Monoclinic K2Au2Se5S from first principles

K2Au2Se5S was built from KAuS3 (C2/c; itself a constructed crystal) by replacing 83.3% of the S by Se in an ordered pattern.

The geometry is from HSE06 (VASP, 450 eV cutoff) under symmetry constraints. Single-point runs followed with MS2 (VASP). Values from r2SCAN (VASP) and the machine-learned potential PET-OMat-S follow a separate relaxation.

Computing times, on virtual CPUs of a shared Intel Xeon server
Method | k-points | One run
HSE06 (VASP) | 3×3×2 | 6.2 min on 8 CPUs
r2SCAN (VASP) | 5×5×4 | 4.8 min on 2 CPUs
MS2 (VASP) | 5×5×4 | 12 min on 1 CPU
r2SCAN-L (VASP) | 5×5×4 | 1.8 min on 4 CPUs
DD-PBE0 (VASP) | 3×3×2 | 2.8 min on 8 CPUs
PET-OMat-S | n/a | under 1 s on 1 CPU
One run is the wall time to compute the 10-atom cell from scratch, at fixed geometry with those k-points, plus any analysis of its bands, orbitals and charges, which differs between methods. One run of DD-PBE0 (VASP) leaves out the run for its permittivity. Semilocal runs correct the energies, forces and stresses of HSE06 (VASP) for a coarse k-mesh, and a single run's time leaves them out.

The formation energy's elemental references include the S8 molecule. The HSE06 k-mesh is coarse, which can put its gap about 0.05 eV off.

Property | Method and value
Band gap (eV) | HSE06 gives 2.21, r2SCAN gives 1.48, MS2 gives 1.68
Formation energy (eV/atom) | HSE06 gives −0.489, r2SCAN gives −0.518, PET-OMat-S gives −0.450
Volume per atom (Å³) | HSE06 gives 31.37, r2SCAN gives 29.47, PET-OMat-S gives 31.12
Harmonic-mean electron mass (m_e) | r2SCAN gives 0.733

In HSE06 the gap is indirect; the valence edge is mainly Se p. PBEsol in the program VASP disagrees on the harmonic-mean electron mass, giving 0.382 m_e.

At 0 K, PBEsol in the program VASP finds almost no stiffness against one strain. Its HSE06 energy of mixing from KAuS3 and KAuSe3 in the C2/c structure is +14 meV/atom.

The crystal is monoclinic, C2 (No. 5), with a = 6.649 Å, b = 12.326 Å, c = 7.805 Å, β = 101.2°. Its sites are Se 2a (0, 0.8097, 0), 4c (0.231, 0.0772, 0.668), 4c (0.241, 0.9259, 0.176); S 2b (0, 0.1833, 1/2); K 2a (0, 0.1560, 0), 2b (0, 0.8424, 1/2); Au 2a (0, 0.4341, 0), 2b (0, 0.5683, 1/2).